Relaxed structures: CsNaPo

Films of CsNaPo with (100) faces were cut to different thicknesses. Each has the bulk's composition, and bare surfaces. Indices refer to the conventional cell of the ordered crystal (P4/nmm). The in-plane lattice was held at the bulk's, and all atoms relaxed.

CsNaPo (P4/nmm), relaxed in rSCAN (VASP):
{"group": "P4/nmm", "origin": 2, "cell": {"a": 5.455, "c": 8.784}, "sites": [["Cs", "2c", 0.25, 0.25, 0.6586], ["Na", "2a", 0.25, 0.75, 0], ["Po", "2c", 0.25, 0.25, 0.2012]]}

CsNaPo (P4/nmm), relaxed in LDA (SIESTA):
{"group": "P4/nmm", "origin": 2, "cell": {"a": 5.265, "c": 8.524}, "sites": [["Cs", "2c", 0.25, 0.25, 0.6583], ["Na", "2a", 0.25, 0.75, 0], ["Po", "2c", 0.25, 0.25, 0.2061]]}

The (100) surface of CsNaPo (P4/nmm), 5.4 Å film, relaxed in HSE06 (VASP):
6
Lattice="5.4593 0 0 0 8.7805 0 0 0 15.682" pbc="T T F"
Cs 2.73 3.232 6.123
Na 0 8.196 6.756
Po 2.73 6.789 7.159
Po 0 1.991 8.523
Na 2.73 0.584 8.927
Cs 0 5.549 9.559

The (100) surface of CsNaPo (P4/nmm), 5.4 Å film, relaxed in PBEsol (VASP):
6
Lattice="5.3633 0 0 0 8.6845 0 0 0 15.682" pbc="T T F"
Cs 2.682 3.201 6.102
Na 0 8.103 6.743
Po 2.682 6.675 7.228
Po 0 2.01 8.454
Na 2.682 0.582 8.939
Cs 0 5.483 9.58

The (100) surface of CsNaPo (P4/nmm), 5.4 Å film, relaxed in r2SCAN (VASP):
6
Lattice="5.4499 0 0 0 8.7462 0 0 0 15.682" pbc="T T F"
Cs 2.725 3.195 6.094
Na 0 8.163 6.75
Po 2.725 6.767 7.143
Po 0 1.979 8.539
Na 2.725 0.583 8.932
Cs 0 5.551 9.588

The (100) surface of CsNaPo (P4/nmm), 5.4 Å film, relaxed in LDA (SIESTA):
6
Lattice="5.2562 0 0 0 8.55 0 0 0 15.682" pbc="T T F"
Cs 2.628 3.109 6.18
Na 0 8.02 6.729
Po 2.628 6.586 7.16
Po 0 1.964 8.522
Na 2.628 0.53 8.953
Cs 0 5.441 9.502

The (100) surface of CsNaPo (P4/nmm), 8.0 Å film, relaxed in HSE06 (VASP):
9
Lattice="5.4593 0 0 0 8.7805 0 0 0 18.364" pbc="T T F"
Po 2.73 7.076 6.509
Cs 2.73 3.176 6.553
Na 0 8.441 6.566
Po 0 1.888 9.182
Cs 0 5.822 9.182
Na 2.73 8.775 9.182
Cs 2.73 3.176 11.811
Na 0 8.441 11.798
Po 2.73 7.076 11.855

The (100) surface of CsNaPo (P4/nmm), 8.0 Å film, relaxed in PBEsol (VASP):
9
Lattice="5.3633 0 0 0 8.6845 0 0 0 18.364" pbc="T T F"
Po 2.682 6.961 6.543
Cs 2.682 3.148 6.604
Na 0 8.373 6.565
Po 0 1.88 9.182
Cs 0 5.764 9.182
Na 2.682 8.672 9.182
Cs 2.682 3.148 11.76
Po 2.682 6.961 11.821
Na 0 8.373 11.799

The (100) surface of CsNaPo (P4/nmm), 8.0 Å film, relaxed in r2SCAN (VASP):
9
Lattice="5.4499 0 0 0 8.7462 0 0 0 18.364" pbc="T T F"
Cs 2.725 3.15 6.518
Po 2.725 7.063 6.511
Na 0 8.414 6.567
Na 2.725 0.012 9.182
Po 0 1.856 9.182
Cs 0 5.791 9.182
Cs 2.725 3.15 11.846
Na 0 8.414 11.797
Po 2.725 7.063 11.853

The (100) surface of CsNaPo (P4/nmm), 8.0 Å film, relaxed in LDA (SIESTA):
9
Lattice="5.2562 0 0 0 8.55 0 0 0 18.364" pbc="T T F"
Po 2.628 6.853 6.578
Na 0 8.259 6.606
Cs 2.628 3.088 6.672
Po 0 1.849 9.182
Cs 0 5.69 9.182
Na 2.628 8.517 9.182
Cs 2.628 3.088 11.692
Po 2.628 6.853 11.786
Na 0 8.259 11.758

The (100) surface of CsNaPo (P4/nmm), 10.7 Å film, relaxed in HSE06 (VASP):
12
Lattice="5.4593 0 0 0 8.7805 0 0 0 21.0461" pbc="T T F"
Cs 2.73 2.91 6.414
Na 0 8.107 6.604
Po 2.73 6.695 6.718
Po 0 1.669 8.926
Na 2.73 8.654 9.187
Cs 0 5.649 9.393
Cs 2.73 3.131 11.653
Na 0 0.126 11.86
Po 2.73 7.112 12.121
Po 0 2.086 14.328
Na 2.73 0.673 14.442
Cs 0 5.87 14.632

The (100) surface of CsNaPo (P4/nmm), 10.7 Å film, relaxed in PBEsol (VASP):
12
Lattice="5.3633 0 0 0 8.6845 0 0 0 21.0461" pbc="T T F"
Cs 2.682 2.878 6.468
Na 0 8.045 6.625
Po 2.682 6.597 6.775
Po 0 1.678 8.946
Na 2.682 8.564 9.206
Cs 0 5.582 9.419
Cs 2.682 3.103 11.627
Na 0 0.121 11.84
Po 2.682 7.006 12.1
Po 0 2.088 14.271
Na 2.682 0.639 14.421
Cs 0 5.807 14.578

The (100) surface of CsNaPo (P4/nmm), 10.7 Å film, relaxed in r2SCAN (VASP):
12
Lattice="5.4499 0 0 0 8.7462 0 0 0 21.0461" pbc="T T F"
Cs 2.725 2.861 6.369
Na 0 8.058 6.612
Po 2.725 6.663 6.73
Po 0 1.638 8.925
Na 2.725 8.622 9.207
Cs 0 5.607 9.418
Cs 2.725 3.14 11.628
Na 0 0.124 11.839
Po 2.725 7.109 12.121
Po 0 2.083 14.316
Na 2.725 0.688 14.434
Cs 0 5.885 14.677

The (100) surface of CsNaPo (P4/nmm), 10.7 Å film, relaxed in LDA (SIESTA):
12
Lattice="5.2562 0 0 0 8.55 0 0 0 21.0461" pbc="T T F"
Cs 2.628 2.789 6.538
Na 0 7.878 6.712
Po 2.628 6.439 6.876
Po 0 1.631 8.96
Na 2.628 8.406 9.238
Cs 0 5.476 9.488
Cs 2.628 3.074 11.558
Na 0 0.144 11.808
Po 2.628 6.919 12.086
Po 0 2.111 14.171
Na 2.628 0.672 14.334
Cs 0 5.761 14.508

The (100) surface of CsNaPo (P4/nmm), 13.4 Å film, relaxed in HSE06 (VASP):
15
Lattice="5.4593 0 0 0 8.7805 0 0 0 23.7281" pbc="T T F"
Cs 2.73 3.14 6.457
Po 2.73 6.98 6.541
Na 0 8.367 6.536
Po 0 1.853 9.026
Na 2.73 0.027 9.102
Cs 0 5.813 9.235
Na 0 0.1 11.864
Cs 2.73 3.051 11.864
Po 2.73 7.139 11.864
Cs 0 5.813 14.493
Na 2.73 0.027 14.627
Po 0 1.853 14.702
Po 2.73 6.98 17.187
Na 0 8.367 17.192
Cs 2.73 3.14 17.271

The (100) surface of CsNaPo (P4/nmm), 13.4 Å film, relaxed in PBEsol (VASP):
15
Lattice="5.3633 0 0 0 8.6845 0 0 0 23.7281" pbc="T T F"
Cs 2.682 3.107 6.552
Po 2.682 6.872 6.615
Na 0 8.305 6.569
Na 2.682 0.021 9.145
Po 0 1.856 9.071
Cs 0 5.747 9.266
Na 0 0.095 11.864
Cs 2.682 3.03 11.864
Po 2.682 7.024 11.864
Cs 0 5.747 14.462
Na 2.682 0.021 14.583
Po 0 1.856 14.657
Po 2.682 6.872 17.113
Cs 2.682 3.107 17.177
Na 0 8.305 17.159

The (100) surface of CsNaPo (P4/nmm), 13.4 Å film, relaxed in r2SCAN (VASP):
15
Lattice="5.4499 0 0 0 8.7462 0 0 0 23.7281" pbc="T T F"
Cs 2.725 3.112 6.425
Po 2.725 6.972 6.524
Na 0 8.349 6.527
Po 0 1.828 9.031
Na 2.725 0.03 9.101
Cs 0 5.783 9.224
Na 0 0.095 11.864
Cs 2.725 3.046 11.864
Po 2.725 7.119 11.864
Cs 0 5.783 14.504
Na 2.725 0.03 14.627
Po 0 1.828 14.697
Po 2.725 6.972 17.204
Na 0 8.349 17.201
Cs 2.725 3.112 17.303

The (100) surface of CsNaPo (P4/nmm), 13.4 Å film, relaxed in rSCAN (VASP):
15
Lattice="5.4603 0 0 0 8.7723 0 0 0 23.7281" pbc="T T F"
Cs 2.73 3.129 6.401
Po 2.73 6.985 6.516
Na 0 8.369 6.524
Po 0 1.84 9.019
Na 2.73 0.033 9.085
Cs 0 5.8 9.227
Na 0 0.091 11.864
Cs 2.73 3.045 11.864
Po 2.73 7.146 11.864
Cs 0 5.8 14.501
Na 2.73 0.033 14.643
Po 0 1.84 14.709
Po 2.73 6.985 17.212
Na 0 8.369 17.204
Cs 2.73 3.129 17.327

The (100) surface of CsNaPo (P4/nmm), 13.4 Å film, relaxed in LDA (SIESTA):
15
Lattice="5.2562 0 0 0 8.55 0 0 0 23.7281" pbc="T T F"
Cs 2.628 3.044 6.665
Po 2.628 6.76 6.705
Na 0 8.182 6.671
Po 0 1.83 9.13
Na 2.628 0.017 9.191
Cs 0 5.667 9.325
Na 0 0.104 11.864
Cs 2.628 2.983 11.864
Po 2.628 6.921 11.864
Cs 0 5.667 14.403
Na 2.628 0.017 14.537
Po 0 1.83 14.598
Po 2.628 6.76 17.023
Cs 2.628 3.044 17.063
Na 0 8.182 17.057
